Relaxed point defects in CaGa2O4 (P21/c)

Each is one defect in a periodic cell, named by the atoms that it adds and removes. Nearby atoms may have rearranged, and its site needn't be the most stable one. Unless it was free, the lattice is the bulk crystal's, which may come from another functional.

N in place of one O atom (Ca16Ga32NO63, charge -1), relaxed in r2SCAN:
112
Lattice="7.9671 -8.8066 -0.0108 -7.9671 -8.8066 0.0108 -7.0845 0 -10.54" pbc="T T T"
O -5.058 -14.057 -10.088
O -13.427 -8.216 -10.084
O -4.914 -5.148 -10.103
O -11.211 -10.241 -10.005
O -3.248 -10.169 -10.012
O -5.399 -8.114 -10.04
O -6.068 -2.28 -9.807
N -6.25 -11.029 -9.732
Ga -9.555 -9.658 -9.395
Ga -1.609 -9.623 -9.392
Ga -12.839 -9.793 -9.297
Ga -4.956 -9.816 -9.307
Ca -7.158 -15.71 -9.192
Ga -9.062 -12.706 -9.15
Ca -7.192 -6.956 -9.155
Ga -9.08 -3.882 -9.158
Ga -5.855 -12.683 -9.089
Ga -5.811 -3.938 -9.064
Ca -3.545 -6.782 -8.982
Ca -11.522 -6.744 -8.982
O -7.474 -4.659 -8.677
O -7.499 -13.5 -8.573
O -9.438 -8.039 -8.471
O -1.439 -8.011 -8.474
O -2.29 -13.771 -8.253
O -9.171 -11.057 -8.26
O -1.157 -11.042 -8.285
O -2.318 -4.947 -8.24
O -12.317 -9.386 -7.565
O -4.316 -9.304 -7.586
O -5.481 -15.492 -7.52
O -5.488 -6.614 -7.514
O -5.129 -12.485 -7.324
O -5.169 -3.615 -7.332
O 0.839 -9.092 -7.104
O -7.133 -9.026 -7.09
Ca -3.137 -11.128 -6.852
Ca -7.329 -11.34 -6.781
Ca -3.096 -2.349 -6.816
Ga -8.801 -8.327 -6.727
Ga -0.811 -8.334 -6.74
Ca 0.562 -11.355 -6.636
Ga -5.505 -8.275 -6.642
Ga 2.451 -8.321 -6.641
Ga -1.77 -14.184 -6.516
Ga -1.737 -5.36 -6.527
Ga -5.035 -14.079 -6.414
Ga -5.012 -5.222 -6.402
O -8.54 -6.664 -5.996
O -0.576 -6.676 -5.993
O -3.389 -14.692 -5.819
O -3.372 -5.825 -5.805
O -1.184 -12.597 -5.742
O -1.713 -9.563 -5.714
O -9.733 -9.526 -5.699
O -1.152 -3.769 -5.745
O -5.897 -13.863 -4.78
O -5.343 -8.051 -4.827
O 2.618 -8.077 -4.835
O -5.904 -5.021 -4.786
O -3.707 -11.75 -4.728
O -3.692 -2.963 -4.689
O -6.514 -10.944 -4.569
O 1.458 -10.949 -4.518
Ga -2.074 -12.372 -4.132
Ga -2.032 -3.564 -4.127
Ga -5.339 -12.247 -4.042
Ga -5.327 -3.442 -3.987
Ga -9.523 -9.326 -3.894
Ga -1.558 -9.327 -3.903
Ca 0.305 -6.271 -3.881
Ca -7.663 -6.249 -3.867
Ga -6.256 -9.284 -3.825
Ga 1.712 -9.282 -3.792
Ca -3.99 -15.287 -3.697
Ca -3.984 -6.453 -3.701
O -7.911 -8.557 -3.414
O 0.051 -8.554 -3.422
O -1.97 -13.984 -3.206
O -1.917 -5.171 -3.187
O -1.609 -10.974 -3.018
O 5.244 -8.261 -2.973
O -2.722 -8.233 -2.984
O -1.581 -2.162 -3.007
O -4.801 -12.657 -2.308
O -5.938 -6.574 -2.265
O 2.027 -6.575 -2.26
O -4.807 -3.866 -2.254
O -5.595 -9.59 -2.091
O 2.388 -9.567 -2.076
O 0.375 -12.999 -1.97
O 0.397 -4.15 -1.859
Ca -3.534 -10.883 -1.559
Ca 4.416 -10.87 -1.55
Ga -1.281 -13.682 -1.489
Ga -1.263 -4.868 -1.458
Ga 1.956 -13.743 -1.354
Ca 0.135 -10.691 -1.354
Ga 2.007 -4.928 -1.373
Ca 0.142 -1.856 -1.383
Ga 5.787 -7.836 -1.25
Ga -5.47 -7.978 -1.162
Ga -2.21 -7.826 -1.246
Ga 2.523 -7.966 -1.132
O -0.973 -15.345 -0.774
O -1.013 -6.534 -0.733
O -3.842 -7.322 -0.569
O 4.165 -7.287 -0.593
O -1.654 -9.427 -0.501
O 6.376 -9.419 -0.469
O -2.159 -12.479 -0.425
O -2.156 -3.642 -0.427

N in place of one O atom (Ca16Ga32NO63, charge +1), loosely relaxed in r2SCAN:
112
Lattice="7.9671 -8.8066 -0.0108 -7.9671 -8.8066 0.0108 -7.0845 0 -10.54" pbc="T T T"
O -4.957 -13.901 -10.114
O -5.435 -8.178 -10.052
O -4.876 -5.1 -10.093
O -6.127 -11.033 -9.89
O -3.253 -10.373 -9.885
O -11.242 -10.162 -9.94
O -13.308 -8.077 -9.946
O -6.064 -2.221 -9.752
Ga -9.565 -9.635 -9.392
Ga -1.647 -9.579 -9.419
Ca -7.32 -15.881 -9.34
Ga -4.914 -9.79 -9.279
Ga -9.107 -12.74 -9.165
Ga -12.856 -9.726 -9.176
Ca -7.182 -6.97 -9.162
Ca -11.364 -6.566 -9.151
Ga -9.01 -3.789 -9.175
Ga -5.94 -12.694 -9.139
Ga -5.813 -3.907 -9.051
Ca -3.554 -6.723 -8.973
O -7.509 -13.613 -8.785
O -7.471 -4.684 -8.724
O -9.433 -7.996 -8.505
O -1.519 -7.986 -8.473
O -9.103 -11.069 -8.317
O -1.029 -10.948 -8.314
O -2.326 -13.557 -8.234
O -2.329 -4.927 -8.18
O -4.334 -9.343 -7.557
O -5.463 -6.628 -7.529
O -5.387 -12.222 -7.41
O 0.981 -8.595 -7.355
O -4.403 -0.664 -7.425
O -5.215 -3.615 -7.305
O -7.12 -8.995 -7.211
N -4.437 -15.252 -6.967
Ca -3.043 -11.168 -7.01
Ga -8.79 -8.302 -6.764
Ga -0.755 -8.245 -6.788
Ca -3.101 -2.411 -6.809
Ga -1.689 -14.22 -6.628
Ca -7.512 -11.196 -6.57
Ca 0.581 -11.215 -6.626
Ga -5.517 -8.271 -6.631
Ga 2.626 -8.129 -6.591
Ga -1.8 -5.353 -6.448
Ga -5.08 -5.233 -6.391
Ga -5.093 -13.635 -6.304
O -3.214 -15.291 -6.073
O -8.439 -6.645 -6.06
O -0.669 -6.669 -5.881
O -1.195 -12.626 -5.803
O -1.474 -9.642 -5.802
O -9.568 -9.613 -5.74
O -3.436 -5.747 -5.725
O -1.215 -3.747 -5.715
O -3.863 -12.461 -5.107
O -6.095 -13.823 -4.758
O -5.381 -8.016 -4.818
O 2.475 -8.045 -4.756
O -5.958 -5.017 -4.776
O -3.712 -2.875 -4.644
O 1.402 -10.963 -4.501
O -6.4 -10.866 -4.541
Ga -2.158 -12.499 -4.235
Ga -2.085 -3.576 -4.085
Ga -5.437 -12.276 -3.965
Ga -1.563 -9.37 -3.977
Ga -5.342 -3.444 -4.02
Ga -9.526 -9.361 -3.916
Ca -7.684 -6.271 -3.88
Ca -4.022 -15.327 -3.8
Ca 0.273 -6.376 -3.797
Ga 1.709 -9.332 -3.74
Ga -6.261 -9.213 -3.749
Ca -4.017 -6.431 -3.627
O -7.947 -8.551 -3.404
O -1.988 -14.057 -3.258
O -1.913 -11.032 -3.174
O 0.016 -8.723 -3.245
O -1.931 -5.176 -3.158
O -2.702 -8.244 -3.082
O 5.187 -8.292 -3.048
O -1.579 -2.168 -2.989
O -4.755 -12.644 -2.313
O -4.82 -3.899 -2.295
O -6.035 -6.581 -2.222
O 2.106 -6.573 -2.241
O -5.634 -9.563 -2.017
O 2.391 -9.621 -2.029
O 0.315 -12.937 -1.915
O 0.439 -4.165 -1.879
Ga -1.338 -13.683 -1.525
Ca -3.59 -10.863 -1.472
Ca 4.393 -10.93 -1.542
Ca 0.074 -10.654 -1.454
Ga -1.224 -4.889 -1.456
Ga 1.914 -13.722 -1.389
Ga 2.039 -4.927 -1.361
Ga -2.164 -7.853 -1.344
Ga 5.75 -7.865 -1.342
Ca 0.104 -1.894 -1.336
Ga -5.469 -7.951 -1.109
Ga 2.521 -7.996 -1.134
O -1.026 -15.365 -0.873
O -0.955 -6.58 -0.79
O -3.796 -7.246 -0.739
O -1.684 -9.459 -0.529
O 6.386 -9.377 -0.456
O 4.169 -7.475 -0.496
O -2.231 -12.509 -0.439
O -2.074 -3.611 -0.449

N in place of one O atom (Ca16Ga32NO63, charge +3, atomic moments summing to 1.5 μB), loosely relaxed in r2SCAN:
112
Lattice="7.9671 -8.8066 -0.0108 -7.9671 -8.8066 0.0108 -7.0845 0 -10.54" pbc="T T T"
O -11.102 -9.552 -10.402
O -3.183 -9.955 -10.182
O -5.355 -8.116 -10.105
O -13.292 -8.049 -10.094
O -4.907 -5.155 -10.065
O -5.021 -13.991 -10.036
O -5.766 -2.264 -9.916
O -5.98 -11.051 -9.838
Ga -12.705 -9.668 -9.37
Ga -4.805 -9.74 -9.352
Ga -1.541 -9.62 -9.411
Ga -9.517 -9.455 -9.415
Ca -7.167 -15.644 -9.217
Ga -9.175 -12.638 -9.207
Ga -9.118 -3.88 -9.161
Ca -7.154 -6.993 -9.132
Ga -5.825 -12.676 -9.018
Ca -3.479 -6.762 -8.998
Ga -5.787 -3.886 -9.045
Ca -11.528 -6.705 -8.887
O -7.466 -4.61 -8.782
O -7.534 -13.317 -8.683
O -1.398 -8.007 -8.488
O -9.357 -10.964 -8.382
O -9.493 -7.895 -8.411
O -1.218 -11.045 -8.282
O -2.303 -4.936 -8.252
O -2.293 -13.757 -8.209
O -4.318 -9.386 -7.602
O -12.228 -9.332 -7.62
O -5.499 -6.636 -7.566
O -5.55 -15.472 -7.512
O -5.169 -12.44 -7.283
O -7.175 -8.999 -7.318
O -5.204 -3.606 -7.286
O 0.856 -9.172 -7.101
Ga -0.789 -8.372 -6.769
Ga -5.551 -8.318 -6.751
Ca -7.547 -11.276 -6.702
Ca -3.145 -11.148 -6.701
Ga -8.792 -8.281 -6.72
Ga 2.438 -8.339 -6.696
Ca -3.136 -2.331 -6.689
Ca 0.503 -11.39 -6.564
Ga -1.782 -14.193 -6.492
Ga -1.738 -5.398 -6.549
Ga -5.062 -14.073 -6.404
Ga -5.047 -5.255 -6.435
O -0.577 -6.714 -6.004
O -3.422 -14.73 -5.858
O -8.546 -6.653 -5.918
O -3.389 -5.861 -5.899
O -1.309 -12.573 -5.694
O -9.546 -9.624 -5.706
O -1.673 -9.589 -5.691
O -1.222 -3.827 -5.688
O -5.44 -8.082 -4.951
O 2.509 -8.093 -4.862
O -5.894 -13.872 -4.763
O -6.582 -10.884 -4.655
O -5.823 -5.079 -4.741
O -3.786 -11.709 -4.369
O 1.459 -11.07 -4.418
O -3.648 -2.815 -4.446
Ga -2.096 -12.409 -4.039
Ga -5.518 -12.232 -4.035
Ca 0.515 -6.511 -4.015
Ga -2.025 -3.662 -4.032
Ga -9.405 -9.465 -3.882
Ga -1.499 -9.423 -3.888
Ga -6.265 -9.266 -3.855
Ca -4.008 -6.693 -3.924
Ga -5.259 -3.522 -3.929
Ca -3.867 -15.495 -3.778
Ga 1.753 -9.38 -3.788
Ca -7.637 -6.288 -3.822
O 0.083 -8.673 -3.291
O -7.895 -8.565 -3.33
O -2.029 -14.029 -3.152
O -2.315 -5.238 -3.087
O -1.339 -2.303 -2.978
O -1.581 -11.012 -2.927
O 5.275 -8.504 -2.923
O -2.713 -8.363 -2.944
O 2.211 -6.622 -2.303
O -5.678 -12.334 -2.165
O -5.505 -9.476 -2.166
O -5.845 -6.575 -2.24
O 2.461 -9.609 -2.087
O -4.735 -3.995 -2.096
O 0.347 -12.931 -1.893
Ca -3.713 -10.941 -1.745
Ca 4.556 -10.683 -1.687
Ga -1.326 -13.658 -1.457
N -0.104 -5.351 -1.484
Ga -3.174 -4.959 -1.466
Ca 0.201 -10.595 -1.384
Ca 0.335 -1.776 -1.414
Ga 1.821 -13.81 -1.292
Ga 5.916 -7.859 -1.268
Ga -2.069 -7.8 -1.348
Ga 2.023 -5.098 -1.311
Ga 2.713 -8.031 -1.137
Ga -5.267 -7.946 -1.141
O -0.64 -6.366 -0.947
O -0.867 -15.325 -0.839
O -3.528 -6.736 -0.778
O 4.3 -7.218 -0.64
O -2.322 -12.457 -0.483
O 6.525 -9.427 -0.45
O -2.468 -3.707 -0.39
O -1.26 -9.01 -0.271

N in place of one O atom (Ca16Ga32NO63, charge +2, atomic moments summing to 0.8 μB), loosely relaxed in r2SCAN:
112
Lattice="7.9671 -8.8066 -0.0108 -7.9671 -8.8066 0.0108 -7.0845 0 -10.54" pbc="T T T"
O -4.938 -13.932 -10.087
O -5.437 -8.213 -10.057
O -5.139 -5.204 -10.066
O -6.123 -11.053 -9.89
O -3.248 -10.396 -9.875
O -11.251 -10.24 -9.916
O -13.32 -8.119 -9.922
O -6.138 -2.29 -9.715
Ca -7.34 -15.887 -9.353
Ga -9.578 -9.646 -9.395
Ga -1.679 -9.513 -9.428
Ga -4.914 -9.816 -9.272
Ga -9.094 -12.73 -9.178
Ga -12.882 -9.793 -9.205
Ca -7.16 -7.024 -9.222
Ga -9.129 -3.681 -9.23
Ga -5.942 -12.712 -9.146
Ca -11.33 -6.572 -9.111
Ga -5.916 -3.959 -8.966
Ca -3.595 -6.716 -8.936
O -7.509 -13.623 -8.784
O -9.452 -7.994 -8.521
O -1.549 -7.935 -8.468
O -7.666 -4.669 -8.461
O -9.078 -11.064 -8.32
O -1.039 -10.885 -8.329
O -2.338 -13.506 -8.19
O -2.361 -4.881 -8.204
O -4.348 -9.311 -7.561
O -5.534 -6.609 -7.52
O -5.35 -12.209 -7.434
O -4.474 -0.724 -7.434
O 0.91 -8.63 -7.333
O -5.251 -3.636 -7.275
O -7.156 -8.985 -7.221
Ca -3.018 -11.099 -6.987
Ga -8.962 -5.143 -6.939
N -4.451 -15.312 -6.789
Ga -8.829 -8.278 -6.777
Ga -0.82 -8.196 -6.774
Ca -3.093 -2.425 -6.842
Ca 0.651 -11.028 -6.668
Ca -7.505 -11.187 -6.57
Ga -5.559 -8.263 -6.631
Ga 2.551 -8.234 -6.576
Ga -1.805 -5.331 -6.481
Ga -5.078 -5.248 -6.354
Ga -4.972 -13.54 -6.282
O -3.25 -15.492 -6.202
O -8.436 -6.623 -6.071
O -0.63 -6.61 -5.917
O -1.004 -12.5 -5.827
O -1.534 -9.582 -5.788
O -3.427 -5.839 -5.791
O -9.593 -9.589 -5.744
O -1.227 -3.732 -5.728
O -3.776 -12.489 -5.107
O -6.001 -13.836 -4.768
O -5.421 -8.018 -4.816
O 2.464 -8.04 -4.757
O -5.938 -5.049 -4.732
O -3.739 -2.932 -4.697
O -6.323 -10.891 -4.549
O 1.414 -10.937 -4.501
Ga -2.033 -12.52 -4.296
Ga -2.113 -3.576 -4.103
Ga -1.582 -9.367 -3.957
Ga -5.364 -3.442 -4.003
Ga -5.381 -12.296 -3.927
Ga -9.544 -9.362 -3.92
Ca -7.664 -6.324 -3.853
Ca -4.01 -15.313 -3.792
Ca 0.303 -6.341 -3.836
Ga 1.682 -9.312 -3.718
Ga -6.248 -9.243 -3.735
Ca -4.023 -6.454 -3.662
O -7.947 -8.603 -3.39
O -1.936 -14.061 -3.292
O -0.006 -8.681 -3.251
O -1.885 -11.054 -3.201
O -1.961 -5.189 -3.194
O -2.749 -8.279 -3.044
O 5.18 -8.278 -3.045
O -1.62 -2.172 -3.001
O -4.752 -12.672 -2.26
O -4.817 -3.879 -2.275
O -6.005 -6.595 -2.199
O 2.128 -6.579 -2.238
O -5.638 -9.578 -1.993
O 2.382 -9.619 -2.025
O 0.425 -4.183 -1.962
O 0.347 -12.94 -1.903
Ca 4.381 -10.9 -1.553
Ga -1.32 -13.668 -1.545
Ca -3.571 -10.862 -1.486
Ga -1.237 -4.892 -1.513
Ga 1.939 -13.733 -1.371
Ca 0.073 -10.663 -1.437
Ga -2.177 -7.851 -1.329
Ga 5.749 -7.846 -1.341
Ga 1.989 -4.943 -1.348
Ca 0.07 -1.906 -1.344
Ga -5.467 -7.964 -1.081
Ga 2.528 -8.001 -1.126
O -1.023 -15.351 -0.889
O -0.985 -6.554 -0.782
O -3.797 -7.282 -0.657
O -2.202 -12.492 -0.454
O -1.682 -9.454 -0.518
O 4.171 -7.502 -0.456
O -2.017 -3.579 -0.487
O 6.388 -9.351 -0.448

N in place of one O atom (Ca32Ga64NO127, atomic moments summing to 0.6 μB), relaxed in r2SCAN:
224
Lattice="-7.0845 8.8066 -10.54 -7.0845 -8.8066 -10.54 -15.9343 0 0.0216" pbc="T T T"
Ga -24.622 -0.829 -19.925
Ga -16.663 -0.833 -19.929
Ga -27.891 -0.968 -19.821
Ga -19.931 -0.971 -19.828
O -24.49 0.785 -19.005
O -16.528 0.779 -19.005
O -27.357 -0.545 -18.095
O -19.391 -0.542 -18.104
O -20.54 2.175 -18.07
O -12.573 2.16 -18.072
O -14.21 -0.256 -17.675
O -22.175 -0.25 -17.662
Ca -26.112 -2.343 -17.367
Ca -18.147 -2.338 -17.362
Ga -23.836 0.475 -17.276
Ga -15.868 0.468 -17.277
Ca -22.44 -2.537 -17.173
Ca -14.475 -2.541 -17.189
Ga -20.57 0.531 -17.18
Ga -12.604 0.517 -17.182
O -23.583 2.137 -16.543
O -15.618 2.131 -16.543
O -18.436 2.952 -16.353
O -24.188 -3.784 -16.268
O -16.222 -3.788 -16.275
O -24.737 -0.751 -16.255
O -26.403 2.947 -16.341
O -16.758 -0.76 -16.247
O -20.414 0.77 -15.371
O -12.444 0.752 -15.371
O -10.79 -2.962 -15.281
O -20.956 3.788 -15.332
O -12.99 3.776 -15.323
O -18.743 -2.949 -15.242
O -13.603 -2.134 -15.064
O -21.567 -2.131 -15.04
Ga -25.089 -3.582 -14.66
Ga -17.101 -3.571 -14.657
Ga -17.109 5.238 -14.655
Ga -12.415 -3.436 -14.566
Ga -25.068 5.237 -14.642
Ga -20.373 5.379 -14.56
Ga -20.375 -3.434 -14.548
Ga -12.405 5.365 -14.548
Ga -24.592 -0.518 -14.448
Ga -16.596 -0.527 -14.438
Ca -22.703 2.538 -14.419
Ca -14.74 2.535 -14.418
Ga -21.298 -0.454 -14.34
Ga -13.335 -0.471 -14.336
Ca -19.026 2.34 -14.236
Ca -11.064 2.341 -14.246
O -22.975 0.235 -13.944
O -14.995 0.25 -13.94
O -24.953 -5.187 -13.73
O -16.972 -5.18 -13.731
O -24.933 3.625 -13.721
O -16.969 3.629 -13.728
O -24.641 -2.166 -13.56
O -16.63 -2.17 -13.544
O -17.774 0.542 -13.508
O -9.815 0.553 -13.521
O -20.98 -6.568 -12.791
O -13.015 -6.573 -12.799
O -11.872 -3.861 -12.843
O -19.849 -3.849 -12.816
O -20.98 2.237 -12.794
O -13.012 2.23 -12.794
O -11.861 4.939 -12.825
O -19.83 4.952 -12.836
O -20.639 -0.757 -12.614
O -12.676 -0.782 -12.607
O -22.631 -4.165 -12.438
O -14.652 -4.15 -12.4
O -22.615 4.658 -12.393
O -14.645 4.657 -12.398
Ca -18.585 -2.055 -12.105
Ca -10.622 -2.079 -12.09
Ca -18.586 6.745 -12.092
Ca -10.617 6.74 -12.099
Ga -16.314 -4.868 -12.003
Ga -8.352 -4.881 -12.025
Ca -22.885 -1.845 -12.048
Ga -16.306 3.938 -12.001
Ga -8.338 3.934 -12.015
Ga -21.032 -4.925 -11.894
Ga -13.049 -4.928 -11.908
Ca -14.911 -1.864 -11.909
Ga -21.009 3.882 -11.903
Ga -13.047 3.873 -11.899
Ca -22.881 6.943 -11.903
Ca -14.915 6.94 -11.913
Ga -17.226 0.976 -11.785
Ga -9.268 0.965 -11.794
Ga -20.491 0.844 -11.672
Ga -12.542 0.83 -11.683
O -16.054 -6.534 -11.28
O -8.079 -6.544 -11.299
O -16.029 2.272 -11.285
O -8.081 2.267 -11.293
O -18.872 -7.356 -11.089
O -10.905 -7.354 -11.093
O -10.899 1.445 -11.094
O -18.852 1.495 -11.107
O -9.266 -3.683 -10.984
O -17.204 -3.64 -10.972
O -16.65 -0.611 -11.001
O -8.684 -0.635 -11.037
O -17.194 5.167 -10.972
O -9.226 5.161 -10.982
O -16.66 8.19 -11.005
O -8.696 8.188 -11.007
O -21.387 -8.189 -10.06
O -13.427 -8.188 -10.064
O -20.871 -5.171 -10.085
O -12.9 -5.164 -10.097
O -13.414 0.612 -10.061
O -12.891 3.638 -10.09
O -20.854 3.665 -10.09
O -11.192 -1.464 -9.964
O -19.191 -1.377 -10.022
O -21.346 0.689 -10.034
O -19.176 7.353 -9.975
O -11.215 7.351 -9.983
N -21.979 -2.279 -9.866
O -14.024 -2.268 -9.791
O -22.005 6.547 -9.781
O -14.036 6.535 -9.788
Ga -17.547 -0.818 -9.388
Ga -9.539 -0.845 -9.403
Ga -12.829 -0.975 -9.284
Ga -20.815 -0.931 -9.265
Ca -7.209 -6.966 -9.173
Ca -15.173 -6.934 -9.162
Ga -17.053 -3.875 -9.162
Ga -9.075 -3.901 -9.176
Ca -15.165 1.863 -9.157
Ca -7.187 1.887 -9.175
Ga -17.04 4.933 -9.161
Ga -9.075 4.928 -9.172
Ga -13.782 -3.934 -9.062
Ga -21.744 4.885 -9.053
Ga -13.779 4.87 -9.062
Ca -19.474 -6.738 -8.973
Ca -11.503 -6.734 -8.98
Ga -21.767 -3.953 -9.033
Ca -19.466 2.076 -8.979
Ca -11.494 2.054 -8.976
O -7.487 -4.702 -8.674
O -15.447 -4.646 -8.667
O -15.44 4.151 -8.665
O -7.469 4.161 -8.676
O -17.397 0.791 -8.462
O -9.414 0.767 -8.48
O -17.108 -2.229 -8.275
O -9.05 -2.246 -8.298
O -17.068 6.578 -8.27
O -9.114 6.571 -8.276
O -18.233 -4.94 -8.227
O -10.275 -4.93 -8.227
O -18.225 3.872 -8.229
O -10.251 3.853 -8.242
O -12.3 -0.543 -7.557
O -20.234 -0.517 -7.548
O -13.449 2.166 -7.525
O -5.483 2.174 -7.531
O -13.124 -3.624 -7.335
O -5.182 -3.642 -7.316
O -13.12 5.18 -7.333
O -5.155 5.187 -7.346
O -15.091 -0.255 -7.124
O -7.093 -0.264 -7.141
Ca -19.041 -2.343 -6.803
Ca -11.046 -2.342 -6.838
Ga -8.755 0.466 -6.753
Ga -16.752 0.47 -6.731
Ca -15.368 -2.536 -6.64
Ca -7.394 -2.541 -6.6
Ga -13.488 0.522 -6.631
Ga -5.497 0.531 -6.639
Ga -17.692 -5.372 -6.503
Ga -9.72 -5.376 -6.512
Ga -17.681 3.432 -6.509
Ga -9.713 3.43 -6.516
Ga -5.032 -5.253 -6.406
Ga -12.989 -5.234 -6.409
Ga -12.986 3.567 -6.411
Ga -5.017 3.575 -6.42
O -16.492 2.135 -6.003
O -8.52 2.13 -6.019
O -19.312 2.955 -5.806
O -11.345 2.951 -5.818
O -17.113 -3.782 -5.726
O -9.142 -3.787 -5.732
O -17.639 -0.759 -5.698
O -9.632 -0.772 -5.719
O -13.332 0.759 -4.822
O -5.356 0.751 -4.827
O -13.865 3.786 -4.793
O -5.906 3.782 -4.805
O -3.693 -2.953 -4.707
O -11.657 -2.943 -4.719
O -14.482 -2.13 -4.519
O -6.511 -2.139 -4.499
Ga -17.485 -0.524 -3.888
Ga -9.509 -0.524 -3.905
Ca -15.62 2.549 -3.876
Ca -7.652 2.54 -3.89
Ga -14.226 -0.466 -3.792
Ga -6.249 -0.468 -3.79
Ca -11.947 2.337 -3.702
Ca -3.979 2.335 -3.714
O -15.885 0.258 -3.395
O -7.91 0.257 -3.406
O -17.516 -2.167 -2.992
O -9.551 -2.165 -3.007
O -10.691 0.544 -2.975
O -2.735 0.537 -2.976
O -13.564 -0.775 -2.065
O -5.595 -0.777 -2.062
Ga -2.191 0.967 -1.254
Ga -10.156 0.97 -1.247
Ga -13.429 0.837 -1.141
Ga -5.462 0.836 -1.142

Pd in place of one Ga atom (Ca16Ga31O64Pd, charge -1), loosely relaxed in r2SCAN:
112
Lattice="7.9671 -8.8066 -0.0108 -7.9671 -8.8066 0.0108 -7.0845 0 -10.54" pbc="T T T"
O -4.817 -13.953 -10.094
O -11.269 -10.257 -10.082
O -3.304 -10.191 -10.082
O -13.448 -8.207 -10.116
O -5.491 -8.207 -10.097
O -4.872 -5.111 -10.149
O -6.131 -2.245 -9.792
O -6.109 -11.052 -9.644
Ga -9.633 -9.69 -9.438
Ga -1.665 -9.711 -9.379
Ga -12.869 -9.789 -9.305
Ga -4.879 -9.763 -9.251
Ga -9.088 -12.74 -9.18
Ca -7.228 -15.801 -9.107
Ga -5.775 -12.773 -9.082
Ca -7.262 -6.99 -9.146
Ca -3.562 -6.746 -9.052
Ga -9.158 -3.956 -9.116
Ga -5.844 -3.935 -9.126
Ca -11.538 -6.787 -8.99
O -7.458 -13.482 -8.69
O -7.493 -4.673 -8.718
O -9.54 -8.084 -8.499
O -1.509 -8.075 -8.496
O -9.178 -11.084 -8.314
O -2.287 -5.019 -8.266
O -2.269 -13.929 -8.206
O -1.292 -11.112 -8.248
O -12.317 -9.333 -7.591
O -4.312 -9.255 -7.568
O -5.483 -6.615 -7.562
O -5.485 -15.438 -7.49
O -5.118 -12.46 -7.376
O -5.17 -3.613 -7.392
O -7.175 -8.946 -7.275
O 0.822 -9.037 -7.177
Ca -7.367 -11.405 -6.759
Ga -8.858 -8.341 -6.784
Ga -0.86 -8.35 -6.755
Ca -3.125 -2.34 -6.822
Ca 0.46 -11.331 -6.656
Ga -5.572 -8.263 -6.645
Ga 2.437 -8.289 -6.639
Ga -1.792 -5.359 -6.52
Ga -1.926 -14.157 -6.411
Ca -3.363 -11.035 -6.449
Ga -5.063 -5.212 -6.445
Ga -5.232 -14 -6.321
O -8.729 -6.705 -5.954
O -0.628 -6.682 -6.046
O -3.424 -5.733 -5.754
O -1.253 -3.736 -5.789
O -1.363 -12.519 -5.724
O -9.676 -9.592 -5.722
O -1.686 -9.579 -5.691
O -3.561 -14.408 -5.605
O -5.863 -10.634 -5.273
O -6.42 -13.62 -4.952
O -6.007 -4.973 -4.859
O 2.633 -8.029 -4.838
O -5.482 -7.867 -4.845
O -3.714 -2.891 -4.684
O 1.474 -10.9 -4.618
Pd -5.188 -12.168 -4.1
Ga -2.086 -3.585 -4.138
Ga -5.36 -3.42 -4.06
Ga -1.921 -12.327 -3.97
O -3.446 -11.179 -4.03
Ca -7.565 -6.488 -3.973
Ga -9.486 -9.386 -3.913
Ga -6.065 -9.387 -3.928
Ga -1.539 -9.394 -3.86
Ca 0.219 -6.271 -3.895
Ga 1.696 -9.254 -3.829
Ca -3.973 -6.43 -3.664
Ca -3.939 -15.218 -3.533
O -7.789 -8.826 -3.45
O 0.053 -8.52 -3.464
O -1.699 -13.994 -3.189
O -1.892 -5.158 -3.167
O -2.705 -8.247 -2.996
O 5.388 -8.212 -3.006
O -1.585 -2.207 -3.005
O -1.208 -10.982 -2.929
O -4.494 -13.153 -2.419
O -4.773 -3.939 -2.369
O -5.965 -6.6 -2.255
O 1.912 -6.646 -2.285
O -5.535 -9.638 -2.14
O 2.382 -9.617 -2.114
Ca -3.537 -11.03 -1.661
O 0.437 -4.09 -1.741
O 0.465 -12.889 -1.571
Ca 4.427 -10.942 -1.584
Ga 2.049 -13.775 -1.36
Ga -1.167 -13.714 -1.414
Ga 2.042 -4.976 -1.443
Ga -1.228 -4.852 -1.422
Ca 0.163 -1.794 -1.411
Ga -2.195 -7.846 -1.257
Ca 0.232 -10.606 -1.249
Ga -5.448 -8.033 -1.189
Ga 2.469 -8.009 -1.178
Ga 5.779 -7.87 -1.225
O -0.99 -15.395 -0.686
O 4.114 -7.317 -0.671
O -1.006 -6.547 -0.745
O -3.839 -7.34 -0.601
O 6.311 -9.48 -0.466
O -1.609 -9.425 -0.467
O -2.196 -12.542 -0.441
O -2.247 -3.721 -0.394
